Relaxed structures from a DFT study of these cases:
- a Si dangling bond (backed by two O and one Ge) with added H near the interface of SiO2 on Ge(001)
- a Si dangling bond (backed by two O and one Ge) near the interface of SiO2 on Ge(001)

They can include metastable forms and reference structures, such as a clean host or a free molecule. Learned potentials proposed many of the starting structures, and made any amorphous part.

A periodic cell (Ge96H5O71Si30, charge -1), relaxed in HSE06:
202
Lattice="11.3532 0 0 0 11.3532 0 -0.0758 -0.4005 28.642" pbc="T T T"
O 11.321 5.706 0.38
O 5.638 11.211 0.38
Ge 9.833 10.108 0.647
Ge 6.934 6.868 0.8
Ge 10.27 4.382 0.895
Ge 3.645 3.688 1.045
Ge 6.689 1.11 1.052
Ge 2.002 1.85 1.095
Ge 1.132 6.792 1.144
Ge 4.509 10.041 1.058
Ge 8.427 5.47 2.162
Ge 11.171 8.577 2.162
Ge 0.06 2.741 2.296
Ge 5.654 8.33 2.323
Ge 8.439 11.271 2.275
Ge 5.455 2.723 2.368
Ge 2.706 5.463 2.426
Ge 2.853 11.298 2.366
Ge 9.812 7.023 3.589
Ge 1.327 9.852 3.643
Ge 9.905 1.328 3.651
Ge 7.015 4.113 3.658
Ge 4.185 6.935 3.711
Ge 7.095 9.772 3.724
Ge 4.218 1.267 3.887
Ge 1.318 4.118 3.887
Ge 8.46 2.716 5.069
Ge 5.623 5.531 5.121
Ge 11.219 5.629 5.117
Ge 2.739 8.403 5.058
Ge 8.472 8.359 5.145
Ge 11.292 11.249 5.109
Ge 2.77 2.694 5.246
Ge 5.674 11.179 5.184
Ge 7.097 1.292 6.541
Ge 9.817 4.171 6.515
Ge 1.339 7.016 6.527
Ge 7.022 6.956 6.549
Ge 4.169 9.771 6.525
Ge 9.89 9.803 6.544
Ge 1.326 1.28 6.596
Ge 4.215 4.131 6.59
Ge 11.226 2.734 7.93
Ge 2.75 5.574 7.941
Ge 5.65 2.683 7.963
Ge 8.422 5.546 7.986
Ge 5.584 8.36 7.95
Ge 11.292 8.404 7.99
Ge 2.75 11.174 7.962
Ge 8.472 11.213 7.966
Ge 4.245 1.191 9.329
Ge 1.268 4.181 9.325
Ge 9.88 1.289 9.376
H 4.044 3.979 9.429
Ge 7.025 4.125 9.415
Ge 4.187 6.953 9.391
Ge 9.846 6.975 9.402
Ge 1.326 9.827 9.436
Ge 7.015 9.782 9.358
Ge 3.121 3.04 10.428
Ge -0.014 -0.01 10.85
Ge 8.46 2.689 10.789
Ge 11.255 5.546 10.818
Ge 5.626 5.568 10.835
Ge 2.789 8.396 10.785
Ge 8.44 8.424 10.804
Ge 5.603 11.158 10.811
Ge 1.529 1.464 12.131
Ge 7.036 1.25 12.187
Ge 9.887 4.06 12.236
Ge 1.376 6.981 12.18
Ge 7.021 7.006 12.236
Ge 9.847 9.913 12.166
Ge 4.255 4.132 12.277
Ge 4.16 9.793 12.273
Ge 11.297 8.496 13.491
Ge 2.684 -0.135 13.639
Ge 5.646 2.625 13.634
Ge 2.776 5.527 13.606
Ge 8.443 5.511 13.559
Ge 8.407 -0.118 13.694
Ge -0.033 2.636 13.67
Ge 5.563 8.378 13.702
Ge 9.925 6.989 14.8
Ge 4.153 1.244 15.037
Ge 7.083 4.064 15.002
Ge 9.855 1.272 15.149
Ge 1.302 4.196 15.059
Ge 4.125 6.946 15.105
Ge 1.343 9.755 15.107
Ge 6.964 9.795 15.137
Ge 0.373 6.172 16.201
Ge 8.685 8.459 16.25
Ge 3.029 3.001 16.288
Ge 5.472 5.294 16.326
Ge 8.801 3.057 16.425
Ge 2.224 7.848 16.355
Ge 5.523 -0.108 16.533
Ge 10.999 10.896 16.494
H 9.882 4.126 16.593
O 9.909 9.56 16.846
O 4.219 4.177 16.874
O 6.616 0.994 17.383
O 8.244 7.625 17.737
O 2.434 2.345 17.838
O 6.419 5.684 17.79
O 10.865 6.049 17.767
H 2.513 8.17 17.821
O 4.6 10.441 17.844
O 8.365 2.718 18.121
O 5.696 8.099 18.143
O 11.286 -0.025 18.204
Si 6.92 7.074 18.446
Si 7.045 1.94 18.617
O 1.259 4.507 18.766
Si 5.169 9.393 18.94
O 5.884 2.974 19.013
Si 2.228 3.279 19.129
Si 0.145 5.592 19.171
O 8.955 10.574 19.358
Si 10.558 10.739 19.524
O 3.577 3.957 19.666
O 6.407 10.004 19.752
O 0.816 6.876 19.898
O 11.08 9.263 19.913
O 7.297 1.101 19.97
O 7.264 7.008 20.05
O 4.06 8.899 19.99
O 10.395 4.918 20.123
Si 5.076 3.739 20.152
Si 7.639 10.904 20.216
O 1.645 2.41 20.363
O 5.616 5.199 20.497
O 10.854 0.391 20.758
Si 0.509 8.189 20.785
O 9.558 2.64 21.223
Si 6.895 5.882 21.16
Si 9.585 4.252 21.335
O 8.084 4.808 21.299
O 1.871 8.88 21.326
Si 3.41 8.405 21.371
O 3.385 6.782 21.502
O 5.093 2.963 21.574
O 7.867 10.642 21.787
Si 10.45 1.458 21.887
Si 1.631 2.905 21.904
O 1.695 4.55 21.852
O 11.076 7.683 22.117
Si 2.683 5.695 22.485
O 0.37 2.175 22.569
O 4.194 9.089 22.61
O 10.316 4.615 22.738
O 6.501 6.399 22.655
O 2.88 2.436 22.798
Si 4.253 3.273 22.921
O 9.676 0.679 23.076
Si 8.191 0.066 23.161
O 3.882 4.837 23.167
O 7.182 1.304 23.394
O 1.778 6.575 23.497
O 4.865 0.154 23.567
Si 0.38 7.406 23.576
Si 4.358 10.019 23.923
Si 5.808 1.28 24.232
O 5.112 2.729 24.152
Si 9.923 5.159 24.2
O 8.341 5.372 24.153
Si 7.067 6.332 24.18
O 0.64 8.843 24.25
O 7.981 10.373 24.369
O 10.701 6.547 24.463
O 7.533 7.818 24.564
O 2.916 10.194 24.609
O 5.501 9.406 24.903
Si 7.099 9.257 25.131
Si 1.643 9.509 25.31
O 10.225 4.14 25.42
O 6.136 5.733 25.385
O 6.103 1.014 25.804
O 8.304 2.444 26.074
O 0.808 10.584 26.191
O 2.223 8.332 26.253
Si 9.204 3.689 26.597
H 9.637 7.932 26.631
O 7.511 9.309 26.701
Si 6.881 2.061 26.765
O 6.014 3.446 26.837
Si 6.537 4.983 26.789
O 8.165 4.913 26.932
Si 8.649 8.519 27.561
Si 2.442 8.357 27.847
Si 0.809 10.864 27.792
O 9.941 3.245 27.95
O 1.662 0.851 28.066
O 5.939 5.748 28.088
O 7.197 1.473 28.215
H 3.924 3.642 28.25
O 3.943 8.794 28.22
O 2.051 6.919 28.42
O 10.738 -0.336 28.529
O 8.034 7.423 28.549
O 1.466 9.519 28.466

A periodic cell (Ge96H5O71Si30, charge -1), relaxed in HSE06:
202
Lattice="11.3532 0 0 0 11.3532 0 -0.0758 -0.4005 28.642" pbc="T T T"
O 11.332 5.699 0.371
O 5.643 11.217 0.367
Ge 9.833 10.106 0.652
Ge 6.941 6.86 0.798
Ge 10.278 4.377 0.886
Ge 3.653 3.679 1.047
Ge 4.518 10.042 1.042
Ge 6.695 1.109 1.052
Ge 2.006 1.841 1.102
Ge 1.139 6.786 1.141
Ge 8.435 5.457 2.159
Ge 11.178 8.57 2.163
Ge 0.052 2.729 2.288
Ge 5.664 8.336 2.311
Ge 8.444 11.268 2.282
Ge 5.463 2.719 2.373
Ge 2.712 5.458 2.423
Ge 2.866 11.285 2.368
Ge 9.82 7.011 3.586
Ge 1.339 9.837 3.648
Ge 9.896 1.332 3.666
Ge 7.052 4.083 3.664
Ge 4.193 6.942 3.696
Ge 7.092 9.774 3.729
Ge 4.247 1.238 3.886
Ge 1.317 4.107 3.87
Ge 8.413 2.643 5.129
Ge 5.656 5.542 5.078
Ge 11.225 5.614 5.113
Ge 2.745 8.386 5.079
Ge 8.48 8.356 5.135
Ge 11.297 11.244 5.099
Ge 2.77 2.669 5.207
Ge 5.739 11.216 5.22
Ge 9.825 4.144 6.495
Ge 4.169 4.192 6.485
Ge 1.312 7.009 6.548
Ge 7.028 6.959 6.543
Ge 4.194 9.788 6.502
Ge 9.878 9.817 6.534
Ge 1.329 1.278 6.588
Ge 6.922 1.433 6.714
Ge 8.432 -0.101 7.897
Ge 11.259 2.745 7.938
Ge 2.754 5.57 7.936
Ge 5.591 8.371 7.94
Ge 2.76 11.178 7.947
Ge 8.456 5.551 7.957
Ge 11.273 8.419 7.977
Ge 5.263 3.065 8.325
Ge 9.874 1.279 9.331
H 4.277 4.028 9.26
Ge 7.041 9.793 9.329
Ge 4.143 1.199 9.421
Ge 1.364 4.117 9.37
Ge 7.108 4.174 9.45
Ge 4.202 6.949 9.371
Ge 9.864 6.968 9.395
Ge 1.349 9.809 9.41
Ge 11.283 -0.077 10.79
Ge 2.749 2.663 10.813
Ge 8.489 2.667 10.784
Ge 11.298 5.533 10.792
Ge 5.623 5.559 10.822
Ge 2.798 8.384 10.776
Ge 8.416 8.394 10.793
Ge 5.619 11.163 10.787
Ge 7.034 1.255 12.179
Ge 4.204 4.088 12.192
Ge 9.892 4.078 12.211
Ge 1.379 6.982 12.178
Ge 4.18 9.792 12.246
Ge 9.815 9.879 12.166
Ge 1.325 1.299 12.282
Ge 6.988 7.003 12.251
Ge 8.439 5.516 13.547
Ge 11.291 8.489 13.485
Ge 5.637 2.648 13.599
Ge 2.795 5.524 13.578
Ge 2.731 -0.166 13.673
Ge 8.396 -0.119 13.688
Ge 11.268 2.687 13.729
Ge 5.562 8.391 13.714
Ge 9.92 6.985 14.798
Ge 4.175 1.265 15.038
Ge 7.075 4.069 14.986
Ge 1.332 4.213 15.062
Ge 4.127 6.945 15.096
Ge 1.328 9.75 15.103
Ge 6.967 9.798 15.147
Ge 9.827 1.264 15.166
Ge 0.372 6.177 16.197
Ge 3.038 3.004 16.299
Ge 5.476 5.3 16.324
Ge 2.224 7.848 16.344
Ge 8.69 8.457 16.255
Ge 8.78 3.064 16.424
Ge 5.531 -0.105 16.539
Ge 11 10.901 16.503
H 9.873 4.124 16.575
O 9.928 9.549 16.842
O 4.226 4.181 16.88
O 6.621 0.997 17.388
O 8.253 7.632 17.745
O 2.438 2.344 17.843
O 6.431 5.689 17.782
O 10.867 6.049 17.762
H 2.503 8.18 17.809
O 4.601 10.442 17.844
O 8.353 2.735 18.122
O 5.704 8.103 18.144
O 11.288 -0.023 18.211
Si 6.927 7.076 18.449
Si 7.041 1.945 18.624
O 1.251 4.5 18.763
Si 5.172 9.396 18.942
O 5.869 2.968 19.016
Si 2.225 3.279 19.135
Si 0.142 5.591 19.169
O 8.957 10.579 19.356
Si 10.559 10.738 19.531
O 3.57 3.963 19.67
O 6.407 10.014 19.753
O 0.817 6.874 19.893
O 11.078 9.258 19.91
O 7.304 1.107 19.974
O 4.064 8.896 19.988
O 10.386 4.922 20.115
O 7.27 7.005 20.051
Si 5.07 3.743 20.154
Si 7.642 10.909 20.219
O 1.643 2.409 20.367
O 5.615 5.203 20.484
O 10.857 0.383 20.767
Si 0.51 8.187 20.783
O 9.566 2.638 21.214
Si 6.894 5.877 21.158
Si 9.582 4.25 21.33
O 8.077 4.795 21.292
O 1.873 8.88 21.318
Si 3.412 8.405 21.37
O 3.384 6.781 21.502
O 5.092 2.971 21.577
O 7.873 10.643 21.787
Si 10.451 1.457 21.891
Si 1.631 2.906 21.909
O 1.695 4.55 21.854
O 11.079 7.682 22.114
Si 2.682 5.695 22.488
O 0.37 2.175 22.574
O 4.196 9.091 22.607
O 10.315 4.615 22.729
O 6.498 6.391 22.651
O 2.881 2.435 22.799
Si 4.253 3.274 22.927
O 9.673 0.685 23.08
Si 8.191 0.066 23.166
O 3.88 4.837 23.172
O 7.177 1.3 23.391
O 1.777 6.578 23.497
O 4.861 0.153 23.57
Si 0.379 7.406 23.576
Si 4.359 10.015 23.925
O 8.34 5.37 24.141
Si 5.806 1.277 24.236
O 5.111 2.727 24.154
Si 9.922 5.156 24.193
Si 7.067 6.33 24.177
O 0.636 8.844 24.247
O 7.981 10.373 24.371
O 10.699 6.544 24.458
O 7.534 7.817 24.549
O 2.915 10.184 24.608
O 5.503 9.402 24.901
Si 7.101 9.252 25.132
Si 1.64 9.505 25.311
O 10.225 4.132 25.406
O 6.138 5.732 25.381
O 6.105 1.01 25.805
O 8.307 2.437 26.067
O 2.214 8.323 26.25
O 0.81 10.583 26.191
Si 9.208 3.683 26.588
H 9.648 7.936 26.63
O 7.514 9.294 26.7
Si 6.886 2.058 26.765
O 6.019 3.442 26.83
Si 6.541 4.979 26.784
O 8.17 4.909 26.917
Si 8.656 8.511 27.564
Si 2.445 8.354 27.843
Si 0.811 10.859 27.794
O 9.948 3.243 27.938
O 1.668 0.842 28.072
O 5.946 5.744 28.083
O 7.206 1.474 28.214
O 3.946 8.802 28.2
H 3.926 3.634 28.25
O 2.066 6.915 28.423
O 10.738 -0.342 28.526
O 8.048 7.402 28.542
O 1.464 9.51 28.463
